Relaxed crystal structures

EuNiSi2 (Cmcm), relaxed in r2SCAN:
{"group": "Cmcm", "cell": {"a": 4.153, "b": 16.489, "c": 4.011}, "sites": [["Eu", "4c", 0, 0.1074, 0.25], ["Ni", "4c", 0, 0.3191, 0.25], ["Si", "4c", 0, 0.4586, 0.25], ["Si", "4c", 0, 0.7503, 0.25]]}

Rh2NiGe (Fm-3m), relaxed in r2SCAN:
{"group": "Fm-3m", "cell": {"a": 5.917}, "sites": [["Ge", "4a", 0, 0, 0], ["Ni", "4b", 0.5, 0.5, 0.5], ["Rh", "8c", 0.25, 0.25, 0.25]]}

NiRhIr2 (I-4m2), relaxed in r2SCAN:
{"group": "I-4m2", "cell": {"a": 3.753, "c": 7.534}, "sites": [["Ni", "2a", 0, 0, 0], ["Rh", "2c", 0, 0.5, 0.25], ["Ir", "2b", 0, 0, 0.5], ["Ir", "2d", 0, 0.5, 0.75]]}

NiOsIr2 (I-4m2), relaxed in r2SCAN:
{"group": "I-4m2", "cell": {"a": 3.736, "c": 7.655}, "sites": [["Ni", "2a", 0, 0, 0], ["Os", "2c", 0, 0.5, 0.25], ["Ir", "2b", 0, 0, 0.5], ["Ir", "2d", 0, 0.5, 0.75]]}

NiOsIr2 (P4/mmm), relaxed in r2SCAN:
{"group": "P4/mmm", "cell": {"a": 2.7, "c": 7.324}, "sites": [["Ni", "1a", 0, 0, 0], ["Os", "1b", 0, 0, 0.5], ["Ir", "2h", 0.5, 0.5, 0.2443]]}

NiIr2Zn (I-4m2), relaxed in r2SCAN:
{"group": "I-4m2", "cell": {"a": 3.731, "c": 7.5}, "sites": [["Ni", "2a", 0, 0, 0], ["Zn", "2c", 0, 0.5, 0.25], ["Ir", "2b", 0, 0, 0.5], ["Ir", "2d", 0, 0.5, 0.75]]}

NiIr2Zn (P4/mmm), relaxed in r2SCAN:
{"group": "P4/mmm", "cell": {"a": 2.717, "c": 7.149}, "sites": [["Ni", "1a", 0, 0, 0], ["Zn", "1b", 0, 0, 0.5], ["Ir", "2h", 0.5, 0.5, 0.2376]]}

NiIr2Zn (P4/mmm), relaxed in r2SCAN:
{"group": "P4/mmm", "cell": {"a": 4.169, "c": 2.967}, "sites": [["Ni", "1a", 0, 0, 0], ["Zn", "1c", 0.5, 0.5, 0], ["Ir", "2e", 0, 0.5, 0.5]]}

NiRhIr2 (P4mm), relaxed in r2SCAN:
{"group": "P4mm", "cell": {"a": 2.698, "c": 7.271}, "sites": [["Ni", "1a", 0, 0, 0], ["Rh", "1b", 0.5, 0.5, 0.24], ["Ir", "1a", 0, 0, 0.5018], ["Ir", "1b", 0.5, 0.5, 0.7621]]}

NiRh2Ir (P4mm), relaxed in r2SCAN:
{"group": "P4mm", "cell": {"a": 2.683, "c": 7.273}, "sites": [["Ni", "1a", 0, 0, 0], ["Rh", "1b", 0.5, 0.5, 0.2391], ["Rh", "1a", 0, 0, 0.5022], ["Ir", "1b", 0.5, 0.5, 0.7623]]}

NiOsIr2 (I4/mmm), relaxed in r2SCAN:
{"group": "I4/mmm", "cell": {"a": 3.747, "c": 7.587}, "sites": [["Ni", "2a", 0, 0, 0], ["Os", "2b", 0, 0, 0.5], ["Ir", "4d", 0, 0.5, 0.25]]}

FeCo2Ni (Fm-3m), relaxed in r2SCAN:
{"group": "Fm-3m", "cell": {"a": 5.62}, "sites": [["Fe", "4a", 0, 0, 0], ["Ni", "4b", 0.5, 0.5, 0.5], ["Co", "8c", 0.25, 0.25, 0.25]]}

NiRhIr2 (P4/nmm), relaxed in r2SCAN:
{"group": "P4/nmm", "origin": 1, "cell": {"a": 3.758, "c": 7.53}, "sites": [["Rh", "2a", 0, 0, 0], ["Ir", "2b", 0, 0, 0.5], ["Ni", "2c", 0, 0.5, 0.2518], ["Ir", "2c", 0, 0.5, 0.7506]]}
